Relaxed structures from a DFT study of interstitial Mg at the threading mixed (a+c) dislocation in GaN (P63mc)

They can include metastable forms and reference structures, such as a clean host or a free molecule. Learned potentials proposed many of the starting structures, and made any amorphous part.

The defect in the dipole's cell (Ga336MgN336, charge +1, net moment 1 μB), relaxed in r2SCAN:
673
Lattice="19.2073 -19.3712 2.4399 18.9034 19.3712 -3.2153 0 0 10.3674" pbc="T T T"
N 21.717 9.213 -1.761
N 16.967 12.018 -1.814
N 23.355 11.989 -1.77
N 20.191 11.986 -1.719
Ga 13.668 10.188 -1.571
N 18.817 14.769 -1.575
N 21.977 14.759 -1.594
N 15.598 14.875 -1.599
Ga 28.03 7.453 -1.499
Ga 26.45 10.162 -1.361
N 20.693 17.543 -1.371
Ga 16.896 10.129 -1.255
N 17.538 17.591 -1.333
Ga 24.912 7.417 -1.195
Ga 23.308 10.153 -1.163
Ga 24.954 12.915 -1.166
Ga 15.354 12.957 -1.234
Ga 26.615 4.702 -1.123
Ga 18.547 7.358 -1.136
Ga 21.759 7.386 -1.079
Ga 20.125 10.131 -1.125
Ga 18.606 12.897 -1.066
Ga 21.801 12.904 -1.053
Ga 20.331 4.617 -0.919
Ga 23.508 4.642 -0.943
Ga 17.307 15.717 -0.857
Ga 20.443 15.679 -0.872
Ga 28.592 2.05 -0.773
Ga 22.293 1.866 -0.652
Ga 25.456 1.899 -0.712
Ga 35.389 1.004 -0.557
Ga 19.133 1.832 -0.639
Ga 19.172 18.473 -0.634
Ga 30.339 -0.579 -0.482
Ga 32.248 1.208 -0.51
Ga 27.344 -0.838 -0.409
N 32.561 4.762 -0.355
N 7.087 4.635 -0.284
Ga 12.857 0.55 -0.132
Ga 34.175 3.778 -0.069
N 10.365 4.582 -0.121
N 8.848 7.374 -0.091
Ga 29.341 -3.619 0.019
Ga 9.901 0.85 0.034
N 10.483 10.152 0.033
Ga 3.606 0.928 0.085
Ga 6.762 0.919 0.054
N 12.12 7.334 0.197
Ga 16.768 -3.793 0.301
Ga 5.458 3.698 0.273
Ga 8.669 3.671 0.329
N 29.551 4.792 0.287
N 13.729 4.423 0.396
Ga 7.201 6.459 0.441
N 27.976 7.466 0.439
N 13.713 10.218 0.405
Ga 31.2 -6.357 0.566
Ga 11.939 3.586 0.551
Ga 10.429 6.419 0.621
N 15.327 7.31 0.586
N 26.406 10.181 0.582
N 12.198 -4.775 0.722
Ga 31.183 4.08 0.746
N 16.92 10.145 0.71
N 15.383 13.021 0.735
Ga 15.382 -6.584 0.824
N 26.598 4.676 0.819
N 18.566 7.344 0.827
N 24.894 7.411 0.751
Ga 12.074 9.214 0.832
N 20.123 10.138 0.831
N 23.285 10.164 0.787
N 24.906 12.947 0.783
N 10.641 -7.442 0.887
N 17.125 4.522 0.919
Ga 29.599 6.609 0.895
N 21.763 7.375 0.875
N 18.594 12.928 0.893
N 21.77 12.93 0.9
N 20.36 4.588 1.041
N 23.524 4.619 1.008
Ga 13.675 6.306 1.006
Ga 13.834 -9.268 1.073
Ga 28.016 9.273 1.068
Ga 13.672 12.103 1.055
N 20.396 15.718 1.08
N 17.251 15.759 1.091
N 7.558 -7.392 1.247
Ga 13.836 -4.056 1.178
N 33.59 -1.602 1.169
N 25.494 1.866 1.248
N 28.657 1.983 1.171
Ga 15.268 9.201 1.188
Ga 12.271 -6.582 1.334
N 9.238 -4.668 1.275
N 16.007 1.653 1.339
N 19.16 1.791 1.32
N 22.324 1.836 1.306
Ga 26.499 6.523 1.319
N 19.14 18.518 1.316
N 35.4 1.084 1.396
N 32.26 1.293 1.418
Ga 28.188 3.814 1.417
Ga 16.948 6.417 1.401
Ga 18.511 9.209 1.419
Ga 24.883 9.243 1.351
Ga 16.941 11.994 1.399
Ga 10.688 -9.24 1.505
N 6.191 -4.611 1.516
N 27.336 -0.863 1.542
N 30.325 -0.589 1.451
Ga 20.187 6.456 1.55
Ga 23.369 6.475 1.522
Ga 21.722 9.223 1.47
Ga 20.179 11.973 1.507
Ga 23.358 11.987 1.464
N 11.214 -1.983 1.562
N 21.051 -0.957 1.633
N 24.205 -0.923 1.587
Ga 15.595 3.527 1.571
Ga 21.963 14.743 1.638
Ga 15.582 14.83 1.617
Ga 33.533 -3.392 1.746
N 8.086 -1.848 1.695
N 14.759 -1.356 1.693
N 17.884 -1.046 1.704
Ga 18.801 3.663 1.734
Ga 25.129 3.724 1.675
Ga 18.801 14.746 1.651
Ga 9.169 -6.504 1.788
N 4.94 -1.829 1.789
Ga 35.271 -0.775 1.838
N 12.836 0.579 1.796
Ga 21.989 3.7 1.758
Ga 10.839 -3.818 1.852
N 22.953 -3.707 1.893
N 26.103 -3.673 1.886
N 34.142 3.858 1.864
Ga 20.687 17.522 1.86
Ga 17.565 17.559 1.897
N 19.826 -3.744 1.99
N 29.277 -3.61 1.995
Ga 32.135 -0.616 1.993
N 6.783 0.945 2.007
N 9.915 0.89 1.984
Ga 23.952 0.95 2.018
N 3.627 0.95 2.038
Ga 27.141 1.016 1.969
Ga 30.361 1.428 2.035
N 23.079 -14.727 2.133
N 24.761 -6.472 2.113
Ga 7.792 -3.704 2.149
Ga 17.66 0.841 2.088
Ga 20.791 0.917 2.057
N 19.911 -14.716 2.216
N 24.815 -11.984 2.236
N 23.24 -9.238 2.231
N 21.582 -6.491 2.154
N 27.985 -6.444 2.222
N 16.744 -3.877 2.236
Ga 14.656 0.589 2.239
Ga 33.865 2.012 2.206
N 5.48 3.722 2.229
N 21.621 -11.985 2.267
N 20.069 -9.253 2.344
N 26.451 -9.23 2.271
Ga 4.678 -3.687 2.287
Ga 22.674 -1.837 2.343
Ga 25.825 -1.794 2.314
Ga 28.977 -1.691 2.262
N 8.699 3.706 2.291
N 16.779 -14.664 2.416
N 18.462 -11.974 2.439
N 18.445 -6.539 2.352
Ga 19.526 -1.878 2.414
Ga 12.884 -1.391 2.4
Ga 9.728 -0.994 2.39
N 7.223 6.481 2.4
N 31.243 -6.398 2.524
Ga 16.378 -2.029 2.519
Ga 3.407 -0.913 2.531
Ga 6.56 -0.923 2.471
N 11.974 3.611 2.51
Ga 19.655 -18.435 2.585
N 16.919 -9.261 2.614
Ga 24.556 -4.6 2.601
N 31.071 3.752 2.56
N 10.466 6.44 2.587
Ga 21.492 -15.676 2.75
Ga 21.429 -4.627 2.652
Ga 27.688 -4.552 2.656
Ga 11.577 1.714 2.712
Ga 8.408 1.827 2.731
Ga 5.245 1.857 2.731
N 15.324 -11.944 2.761
Ga 23.19 -7.385 2.805
Ga 26.375 -7.365 2.834
N 15.322 -6.559 2.762
Ga 18.354 -4.684 2.836
Ga 2.088 1.86 2.773
N 29.541 6.54 2.83
N 12.11 9.216 2.803
Ga 18.355 -15.658 2.876
Ga 23.215 -12.911 2.851
Ga 21.674 -10.158 2.924
Ga 24.842 -10.144 2.882
Ga 20.056 -7.415 2.929
Ga 30.663 -4.626 2.928
Ga 7.11 4.613 2.941
Ga 32.676 4.693 2.886
Ga 20.059 -12.913 2.952
Ga 28.048 -10.145 2.996
N 13.775 -9.244 3.012
N 13.716 -3.772 2.995
N 13.736 6.316 2.984
N 27.968 9.239 3.007
N 13.689 12.145 3.023
Ga 18.535 -10.165 3.115
Ga 29.595 -7.363 3.054
Ga 10.37 4.543 3.092
Ga 8.84 7.37 3.13
Ga 16.933 -12.885 3.195
N 12.196 -11.902 3.208
Ga 16.948 -7.441 3.224
N 15.297 9.207 3.16
N 12.207 -6.527 3.272
Ga 15.302 -4.719 3.317
N 26.449 6.475 3.263
N 24.857 9.224 3.298
Ga 10.454 10.177 3.259
Ga 15.401 -10.144 3.449
N 10.632 -9.211 3.445
N 28.103 3.723 3.357
N 16.973 6.4 3.367
Ga 12.079 7.316 3.407
N 18.527 9.206 3.381
N 21.718 9.213 3.423
N 16.971 12.008 3.367
N 23.356 11.988 3.413
N 15.537 3.535 3.511
Ga 29.686 4.75 3.507
N 20.179 6.433 3.506
N 23.339 6.443 3.472
N 20.194 11.982 3.464
Ga 13.823 -12.804 3.606
N 33.334 -3.365 3.618
N 25.07 3.674 3.622
Ga 13.757 4.434 3.629
Ga 13.656 10.213 3.601
N 18.845 14.766 3.608
N 21.987 14.757 3.589
N 15.702 14.854 3.564
Ga 13.83 -7.445 3.667
N 9.107 -6.463 3.73
N 18.761 3.633 3.692
N 21.943 3.658 3.712
Ga 28.033 7.45 3.681
N 10.74 -3.732 3.786
N 35.306 -0.702 3.782
Ga 15.288 7.316 3.794
Ga 26.451 10.162 3.822
N 20.701 17.543 3.815
Ga 12.26 -10.108 3.875
N 32.138 -0.675 3.929
N 27.095 0.977 3.934
Ga 16.896 10.127 3.928
Ga 15.369 12.967 3.941
N 17.553 17.59 3.856
Ga 12.349 -4.726 3.969
N 17.613 0.8 4.038
N 20.741 0.869 4.011
N 23.898 0.902 3.976
N 30.308 1.304 3.983
Ga 18.546 7.358 4.047
Ga 24.913 7.418 3.988
Ga 23.308 10.153 4.02
Ga 24.955 12.914 4.018
Ga 10.708 -7.418 4.132
N 7.722 -3.653 4.093
Ga 17.077 4.571 4.131
Ga 26.617 4.706 4.057
Ga 21.759 7.386 4.104
Ga 20.125 10.13 4.058
Ga 18.609 12.896 4.114
Ga 21.803 12.903 4.13
N 4.621 -3.645 4.236
N 28.893 -1.764 4.194
N 14.619 0.56 4.172
N 33.841 2.063 4.161
Ga 23.508 4.643 4.241
N 22.62 -1.886 4.298
N 25.77 -1.845 4.272
N 12.829 -1.315 4.335
N 9.667 -0.941 4.348
Ga 20.33 4.618 4.265
Ga 17.332 15.71 4.322
Ga 20.455 15.678 4.312
N 19.474 -1.933 4.369
Ga 33.754 -1.571 4.361
N 6.5 -0.874 4.425
Ga 28.608 2.074 4.403
N 19.669 -18.404 4.539
Ga 7.585 -7.389 4.488
Ga 9.27 -4.691 4.519
N 16.375 -2.109 4.468
N 3.358 -0.869 4.483
Ga 19.131 1.834 4.545
Ga 22.291 1.869 4.534
Ga 25.454 1.907 4.476
N 21.365 -4.673 4.601
N 24.496 -4.644 4.553
N 27.614 -4.623 4.601
Ga 35.423 1.05 4.645
Ga 32.202 1.203 4.644
Ga 15.983 1.729 4.561
Ga 19.177 18.472 4.552
N 21.504 -15.654 4.701
Ga 30.241 -0.526 4.682
N 11.513 1.8 4.669
N 2.041 1.901 4.725
N 5.2 1.897 4.684
N 8.367 1.876 4.686
N 18.355 -15.621 4.822
N 23.219 -12.898 4.804
N 24.841 -10.145 4.837
N 23.159 -7.408 4.757
N 26.361 -7.39 4.793
N 18.27 -4.745 4.779
Ga 6.186 -4.624 4.753
N 30.715 -4.517 4.787
Ga 11.162 -2.067 4.797
Ga 24.171 -0.885 4.822
Ga 27.301 -0.819 4.79
N 32.603 4.813 4.818
N 20.046 -12.899 4.899
N 21.652 -10.16 4.873
N 20.004 -7.44 4.874
Ga 8.058 -1.879 4.923
Ga 14.73 -1.273 4.932
Ga 17.862 -0.984 4.928
Ga 21.023 -0.918 4.862
N 7.091 4.64 4.901
N 28.076 -10.133 4.959
N 29.635 -7.332 5.024
Ga 4.92 -1.849 5.02
N 16.899 -12.866 5.135
N 18.494 -10.169 5.058
Ga 22.913 -3.678 5.127
Ga 26.028 -3.647 5.133
Ga 12.857 0.551 5.052
Ga 34.177 3.783 5.107
N 10.365 4.585 5.062
N 8.855 7.388 5.095
N 16.875 -7.475 5.165
Ga 19.808 -3.705 5.226
Mg 31.66 -2.798 5.163
Ga 6.764 0.92 5.238
Ga 9.902 0.851 5.218
N 10.505 10.195 5.225
Ga 18.146 -17.473 5.301
Ga 24.735 -6.45 5.34
N 15.179 -4.813 5.253
Ga 29.081 -3.608 5.262
Ga 3.613 0.929 5.269
Ga 23.118 -14.75 5.364
N 15.343 -10.163 5.388
Ga 21.578 -6.467 5.387
Ga 27.928 -6.427 5.445
N 12.12 7.338 5.381
Ga 19.97 -14.743 5.451
N 13.757 -12.844 5.543
Ga 21.653 -11.992 5.501
Ga 24.826 -11.99 5.464
Ga 23.245 -9.228 5.463
Ga 26.433 -9.223 5.497
Ga 16.764 -3.792 5.485
Ga 5.462 3.7 5.456
Ga 8.67 3.672 5.513
N 29.534 4.819 5.451
Ga 20.096 -9.242 5.582
N 13.753 -7.483 5.606
Ga 18.466 -6.509 5.594
N 13.727 4.424 5.579
Ga 7.207 6.467 5.624
N 27.969 7.476 5.622
N 13.726 10.198 5.577
Ga 16.864 -14.703 5.659
Ga 18.519 -11.986 5.679
Ga 11.938 3.587 5.735
N 12.196 -10.141 5.813
Ga 31.17 -6.226 5.761
Ga 10.431 6.422 5.805
N 15.33 7.304 5.768
N 26.404 10.185 5.765
Ga 16.97 -9.265 5.855
N 12.197 -4.774 5.906
Ga 31.198 4.202 5.865
N 24.894 7.412 5.934
N 16.925 10.136 5.896
N 15.407 12.999 5.916
Ga 15.396 -11.968 6
Ga 15.381 -6.583 6.008
N 26.598 4.679 6
N 18.568 7.34 6.01
Ga 12.075 9.22 6.012
N 20.125 10.137 6.015
N 23.285 10.164 5.97
N 24.905 12.949 5.966
N 10.64 -7.441 6.07
N 17.127 4.52 6.102
Ga 29.592 6.629 6.074
N 21.764 7.374 6.058
N 18.6 12.925 6.075
N 21.771 12.931 6.083
N 20.363 4.586 6.225
N 23.528 4.617 6.193
Ga 13.675 6.305 6.189
Ga 13.714 12.057 6.226
Ga 13.835 -9.267 6.255
N 33.647 -1.579 6.328
Ga 28.013 9.28 6.251
N 17.237 15.742 6.279
N 20.391 15.717 6.265
N 7.559 -7.392 6.43
Ga 13.835 -4.056 6.362
N 30.594 -1.25 6.391
N 25.525 1.866 6.435
N 28.74 1.994 6.368
Ga 15.276 9.189 6.371
Ga 12.268 -11.93 6.451
Ga 12.27 -6.582 6.517
N 9.239 -4.668 6.458
N 16.009 1.652 6.523
N 19.165 1.79 6.504
N 22.336 1.835 6.491
Ga 26.498 6.526 6.503
Ga 24.882 9.244 6.535
N 19.108 18.51 6.502
N 35.409 1.068 6.598
N 32.208 1.294 6.592
Ga 28.187 3.825 6.591
Ga 16.95 6.413 6.585
Ga 18.516 9.204 6.604
Ga 16.956 11.983 6.583
Ga 23.358 11.988 6.647
Ga 10.687 -9.239 6.687
N 6.194 -4.611 6.699
N 11.215 -1.983 6.746
N 27.41 -0.856 6.741
Ga 20.189 6.454 6.734
Ga 23.371 6.474 6.706
Ga 21.724 9.222 6.653
Ga 20.183 11.972 6.69
Ga 33.549 -3.447 6.837
N 21.06 -0.958 6.818
N 24.229 -0.923 6.775
Ga 15.6 3.525 6.757
Ga 18.798 14.742 6.834
Ga 21.96 14.745 6.822
Ga 15.594 14.796 6.796
N 8.087 -1.848 6.879
N 14.761 -1.356 6.877
N 17.887 -1.047 6.889
Ga 18.805 3.661 6.917
Ga 21.993 3.698 6.942
Ga 25.134 3.722 6.859
Ga 9.169 -6.503 6.971
Ga 10.839 -3.818 7.036
N 4.943 -1.829 6.974
N 12.837 0.579 6.98
N 34.133 3.845 7.041
Ga 20.668 17.522 7.042
N 22.955 -3.707 7.079
N 26.11 -3.679 7.084
Ga 35.276 -0.797 7.069
Ga 17.514 17.552 7.078
N 19.827 -3.743 7.174
N 29.244 -3.647 7.165
Ga 32.135 -0.584 7.176
N 6.784 0.946 7.191
N 9.915 0.89 7.168
Ga 20.799 0.916 7.241
Ga 23.974 0.949 7.202
N 3.629 0.951 7.223
Ga 27.199 1.019 7.155
N 18.109 -17.416 7.254
N 23.083 -14.725 7.317
N 21.583 -6.49 7.338
N 24.763 -6.472 7.297
Ga 7.794 -3.704 7.333
Ga 17.664 0.841 7.272
N 19.921 -14.709 7.399
N 24.818 -11.983 7.42
N 23.243 -9.237 7.416
N 27.984 -6.457 7.407
N 16.744 -3.876 7.42
Ga 29.068 -1.784 7.444
Ga 14.657 0.588 7.423
Ga 30.504 1.901 7.367
Ga 33.87 1.994 7.376
N 5.48 3.722 7.413
N 21.625 -11.982 7.451
N 20.072 -9.252 7.528
N 26.452 -9.231 7.456
N 18.447 -6.537 7.536
Ga 4.683 -3.688 7.471
Ga 22.69 -1.836 7.528
Ga 25.871 -1.795 7.494
N 8.699 3.706 7.475
N 16.787 -14.662 7.603
N 18.467 -11.972 7.623
Ga 19.533 -1.877 7.598
Ga 12.885 -1.391 7.585
Ga 9.729 -0.994 7.574
N 7.221 6.48 7.582
Ga 16.381 -2.028 7.703
Ga 3.41 -0.913 7.716
Ga 6.561 -0.923 7.655
N 11.974 3.61 7.694
N 31.049 3.789 7.685
Ga 19.667 -18.428 7.768
N 16.925 -9.254 7.797
N 31.338 -6.3 7.762
Ga 21.433 -4.625 7.837
Ga 24.57 -4.596 7.788
N 10.466 6.437 7.771
Ga 21.498 -15.673 7.934
N 15.34 -11.926 7.942
N 15.323 -6.556 7.946
Ga 27.768 -4.566 7.87
Ga 11.578 1.713 7.895
Ga 8.409 1.826 7.915
Ga 5.245 1.857 7.915
Ga 23.219 -12.91 8.035
Ga 23.193 -7.383 7.987
Ga 26.382 -7.365 8.018
Ga 18.355 -4.682 8.02
Ga 2.089 1.86 7.958
N 29.54 6.539 8.012
N 12.115 9.208 7.987
Ga 18.368 -15.645 8.063
Ga 20.064 -12.909 8.136
Ga 21.676 -10.156 8.108
Ga 24.845 -10.143 8.066
Ga 20.058 -7.414 8.112
Ga 7.109 4.613 8.123
Ga 32.691 4.677 8.086
Ga 28.064 -10.121 8.175
N 13.778 -9.239 8.195
Ga 29.645 -7.273 8.22
N 13.716 -3.771 8.179
N 13.738 6.313 8.167
N 27.967 9.239 8.191
N 13.727 12.09 8.201
Ga 18.537 -10.163 8.298
Ga 10.37 4.541 8.276
Ga 8.838 7.366 8.311
N 15.306 9.194 8.345
Ga 16.937 -12.882 8.378
N 12.202 -11.894 8.394
Ga 16.95 -7.436 8.408
N 26.449 6.473 8.447
Ga 10.452 10.161 8.426
N 12.207 -6.525 8.456
Ga 15.302 -4.717 8.501
Ga 31.526 -4.495 8.504
N 28.105 3.72 8.536
N 24.857 9.224 8.482
Ga 15.409 -10.131 8.633
N 10.631 -9.207 8.628
N 16.976 6.395 8.551
Ga 12.08 7.311 8.59
N 18.527 9.207 8.565
N 33.311 -3.492 8.716
N 15.539 3.533 8.696
Ga 29.663 4.772 8.726
N 20.179 6.433 8.691
N 23.339 6.442 8.656
Ga 13.845 -12.767 8.792
N 25.072 3.669 8.806
Ga 13.758 4.432 8.813
Ga 13.831 -7.441 8.851
N 9.107 -6.461 8.914
N 18.763 3.631 8.876
N 21.944 3.656 8.896
N 10.739 -3.732 8.97
N 35.179 -0.793 9.013
Ga 15.293 7.309 8.98
Ga 12.261 -10.099 9.057
N 32.132 -0.603 9.101
N 27.094 0.96 9.11
Ga 12.349 -4.725 9.153
N 17.615 0.798 9.222
N 20.743 0.867 9.194
N 23.901 0.896 9.158
N 30.325 1.337 9.189
Ga 10.708 -7.415 9.316
N 7.72 -3.653 9.277
N 33.851 2.077 9.323
Ga 17.079 4.569 9.316
N 4.618 -3.644 9.42
N 25.803 -1.85 9.449
N 28.981 -1.78 9.415
N 14.619 0.559 9.355
N 22.634 -1.888 9.482
N 12.829 -1.316 9.519
N 9.665 -0.941 9.532
N 19.48 -1.934 9.552
Ga 33.545 -1.728 9.585
N 6.496 -0.875 9.609
N 19.672 -18.404 9.723
Ga 7.584 -7.386 9.672
Ga 9.269 -4.689 9.703
N 24.543 -4.637 9.743
N 16.378 -2.11 9.652
N 3.345 -0.871 9.668
Ga 15.984 1.727 9.745
N 21.382 -4.671 9.786
N 27.752 -4.594 9.832
N 21.504 -15.653 9.886
N 23.166 -7.403 9.941
Ga 6.185 -4.623 9.937
N 11.513 1.799 9.852
N 2.032 1.896 9.909
N 5.196 1.895 9.868
N 8.366 1.874 9.869
N 18.354 -15.623 10.009
N 23.219 -12.896 9.988
N 24.844 -10.141 10.022
N 26.378 -7.378 9.98
N 18.276 -4.745 9.963
Ga 11.161 -2.066 9.981
Ga 21.032 -0.921 10.044
Ga 24.192 -0.893 9.999
N 20.045 -12.899 10.084
N 21.653 -10.159 10.057
N 28.074 -10.138 10.139
N 20.007 -7.439 10.058
Ga 8.055 -1.878 10.107
Ga 14.731 -1.274 10.116
Ga 17.866 -0.986 10.111
N 18.493 -10.17 10.242
N 29.643 -7.351 10.185
Ga 4.913 -1.848 10.203
N 16.894 -12.871 10.319
N 16.875 -7.478 10.35
N 31.036 -4.51 10.311
Ga 22.939 -3.679 10.307
Ga 26.103 -3.648 10.296
N 15.181 -4.813 10.437
Ga 19.817 -3.707 10.409
Ga 18.152 -17.475 10.492
Ga 23.118 -14.749 10.548
Ga 24.746 -6.447 10.522
Ga 19.97 -14.743 10.637
Ga 24.827 -11.988 10.647
N 15.34 -10.171 10.574
Ga 23.247 -9.225 10.646
Ga 21.582 -6.466 10.57
Ga 27.958 -6.421 10.621
N 13.748 -12.865 10.731
Ga 21.653 -11.991 10.685
Ga 26.438 -9.218 10.678
Ga 16.859 -14.71 10.841
Ga 20.096 -9.243 10.766
N 13.753 -7.484 10.79
Ga 18.468 -6.51 10.778
Ga 18.515 -11.989 10.862
N 12.196 -10.143 10.996
Ga 16.967 -9.269 11.04
Ga 15.392 -11.976 11.19
Ga 12.267 -11.929 11.638
N 18.088 -17.44 12.439
